Relaxed structures from a DFT study of these cases:
- cleavage on the (110) plane of ZrC (Fm-3m)
- the (110) surface of ZrC (Fm-3m)

They can include metastable forms, forms that only their symmetry keeps from distorting, and reference structures, such as a clean host or a free molecule. Many lattices were held, and may come from another functional. Learned potentials proposed many of the starting structures, and made any amorphous part.

A slab (10 C and 10 Zr atoms), relaxed in r2SCAN with the first 6 atoms held:
20
Lattice="3.3319 0 0 0 4.7121 0 0 0 29.2" pbc="T T F"
C 1.666 0 12.914
Zr 1.666 2.356 12.914
Zr 0 0 14.58
C 0 2.356 14.58
C 1.666 0 16.246
Zr 1.666 2.356 16.246
Zr 1.666 2.356 6.382
C 0 2.356 7.798
Zr 0 0 8.042
C 1.666 0 9.556
Zr 1.666 2.356 9.629
C 0 2.356 11.237
Zr 0 0 11.284
Zr 0 0 17.905
C 0 2.356 17.907
C 1.666 0 19.546
Zr 1.666 2.356 19.603
C 0 2.356 21.109
Zr 0 0 21.232
C 1.666 0 22.671

A slab (10 C and 10 Zr atoms), relaxed in r2SCAN with the first 6 atoms held:
20
Lattice="3.3319 0 0 0 4.7121 0 0 0 29.2" pbc="T T F"
C 1.666 0 12.914
Zr 1.666 2.356 12.914
Zr 0 0 14.58
C 0 2.356 14.58
C 1.666 0 16.246
Zr 1.666 2.356 16.246
Zr 1.668 2.361 6.381
C 0.001 2.357 7.793
Zr 0.003 0.002 8.044
C 1.666 0.002 9.553
Zr 1.669 2.358 9.638
C 3.331 2.357 11.226
Zr 0.003 0.002 11.292
Zr 3.317 4.71 17.892
C 0.007 2.357 17.964
Zr 1.641 2.345 19.465
C 1.659 4.71 19.64
Zr 0.051 0.005 21.226
C 0.986 2.061 21.782
C 1.604 3.164 21.991

A slab (10 C and 10 Zr atoms, net moment 1.1 μB), relaxed in r2SCAN with the first 6 atoms held:
20
Lattice="3.3319 0 0 0 4.7121 0 0 0 29.2" pbc="T T F"
C 1.666 0 12.914
Zr 1.666 2.356 12.914
Zr 0 0 14.58
C 0 2.356 14.58
C 1.666 0 16.246
Zr 1.666 2.356 16.246
Zr 1.668 2.358 6.362
C 0.001 2.357 7.786
Zr 0.003 0.001 8.04
C 1.666 0.002 9.545
Zr 1.669 2.358 9.638
C 3.331 2.357 11.225
Zr 0.003 0.001 11.292
Zr 3.317 4.71 17.892
C 0.007 2.356 17.962
Zr 1.641 2.344 19.465
C 1.658 4.71 19.642
Zr 0.05 0.002 21.228
C 0.981 2.061 21.781
C 1.605 3.161 21.99

A slab (10 C and 10 Zr atoms), relaxed in r2SCAN with the first 4 atoms held:
20
Lattice="3.3319 0 0 0 4.7121 0 0 0 27.5" pbc="T T F"
Zr 1.666 2.355 12.914
C 1.666 4.711 12.914
C 0 2.355 14.58
Zr 0 4.711 14.58
C 1.666 0.001 6.341
Zr 1.666 2.352 6.384
C 0 2.354 7.815
Zr 0 4.71 7.877
Zr 1.666 2.354 9.626
C 1.666 4.71 9.588
C 0 2.355 11.216
Zr 0 4.711 11.244
C 1.666 0 16.278
Zr 1.666 2.356 16.25
Zr 0 0.001 17.867
C 0 2.356 17.906
Zr 1.666 2.357 19.617
C 1.666 0.001 19.679
Zr 0 0.003 21.11
C 0 2.354 21.153

A slab (20 C and 20 Zr atoms), relaxed in r2SCAN with the first 8 atoms held:
40
Lattice="0 4.7121 0 -6.6639 0 0 0 0 27.5" pbc="T T F"
C -4.998 0 12.914
C -1.666 0 12.914
Zr -4.998 2.356 12.914
Zr -1.666 2.356 12.914
Zr -3.332 0 14.58
Zr 0 0 14.58
C -3.332 2.356 14.58
C 0 2.356 14.58
C -4.998 0 6.341
C -1.666 0 6.341
Zr -4.998 2.356 6.384
Zr -1.666 2.356 6.384
C -3.332 2.356 7.815
C 0 2.356 7.815
Zr -3.332 0 7.877
Zr 0 0 7.877
C -4.998 0 9.589
C -1.666 0 9.589
Zr -4.998 2.356 9.626
Zr -1.666 2.356 9.626
Zr -3.332 0 11.243
Zr 0 0 11.243
C -3.332 2.356 11.216
C 0 2.356 11.216
C -4.998 0 16.278
C -1.666 0 16.278
Zr -4.998 2.356 16.25
Zr -1.666 2.356 16.25
Zr -3.332 0 17.867
Zr 0 0 17.867
C -3.332 2.356 17.905
C 0 2.356 17.905
Zr -4.998 2.356 19.617
Zr -1.666 2.356 19.617
C -4.998 0 19.679
C -1.666 0 19.679
Zr -3.332 0 21.109
Zr 0 0 21.109
C -3.332 2.356 21.152
C 0 2.356 21.152

A slab (20 C and 20 Zr atoms), relaxed in r2SCAN with the first 12 atoms held:
40
Lattice="0 4.7121 0 -6.6639 0 0 0 0 29.2" pbc="T T F"
Zr -4.998 2.355 12.913
Zr -1.666 2.355 12.913
C -4.998 4.711 12.913
C -1.666 4.711 12.913
C -3.332 2.355 14.579
C 0 2.355 14.579
Zr -3.332 4.711 14.579
Zr 0 4.711 14.579
Zr -4.998 2.355 16.245
Zr -1.666 2.355 16.245
C -4.998 4.711 16.245
C -1.666 4.711 16.245
Zr -4.998 2.355 6.444
C -4.998 4.711 6.444
C -6.577 2.355 7.906
C -3.419 2.355 7.906
Zr -6.569 4.711 7.985
Zr -3.427 4.711 7.985
Zr -1.666 2.355 9.49
C -1.666 4.711 9.497
C -4.998 4.711 9.586
Zr -4.998 2.355 9.654
C -3.33 2.355 11.241
C -0.002 2.355 11.241
Zr -3.324 4.711 11.268
Zr -0.008 4.711 11.268
C -3.33 2.355 17.918
C -0.002 2.355 17.918
Zr -3.324 4.711 17.89
Zr -0.008 4.711 17.89
Zr -4.998 2.355 19.505
C -4.998 4.711 19.572
Zr -1.666 2.355 19.669
C -1.666 4.711 19.662
Zr -6.569 4.711 21.174
Zr -3.427 4.711 21.174
C -6.577 2.355 21.252
C -3.419 2.355 21.252
Zr -4.998 2.355 22.714
C -4.998 4.711 22.715

A slab (20 C and 20 Zr atoms), relaxed in r2SCAN with the first 12 atoms held:
40
Lattice="3.3319 -4.7121 0 3.3319 4.7121 0 0 0 29.2" pbc="T T F"
Zr 1.666 -2.356 12.914
C 1.666 0 12.914
C 4.998 0 12.914
Zr 1.666 2.356 12.914
C 3.332 -2.356 14.58
Zr 0 0 14.58
Zr 3.332 0 14.58
C 3.332 2.356 14.58
Zr 1.666 -2.356 16.246
C 1.666 0 16.246
C 4.998 0 16.246
Zr 1.666 2.356 16.246
Zr 1.666 -2.137 6.332
Zr 1.666 2.136 6.334
C 1.666 -0.001 6.434
C 3.332 -2.356 7.755
C 3.332 2.356 7.755
Zr 0.033 -0.001 8.013
Zr 3.299 -0.001 8.012
Zr 4.998 -2.339 9.638
C 1.666 -0.001 9.559
C 4.998 0 9.562
Zr 4.998 2.338 9.638
C 3.333 -2.356 11.214
C 3.331 2.356 11.214
Zr 0.001 -0.001 11.284
Zr 3.331 -0.001 11.284
Zr 3.333 0.004 17.863
C 3.369 2.356 17.95
Zr 3.333 4.709 17.863
C 3.295 -2.356 17.953
Zr 1.666 2.356 19.405
Zr 1.676 -2.356 19.549
C 1.663 -0.029 19.706
C 4.995 0.03 19.705
Zr 3.325 0.004 21.137
Zr 6.655 -0.003 21.136
C 3.625 -2.356 21.442
C 2.983 2.356 21.473
C 4.967 -2.353 21.732
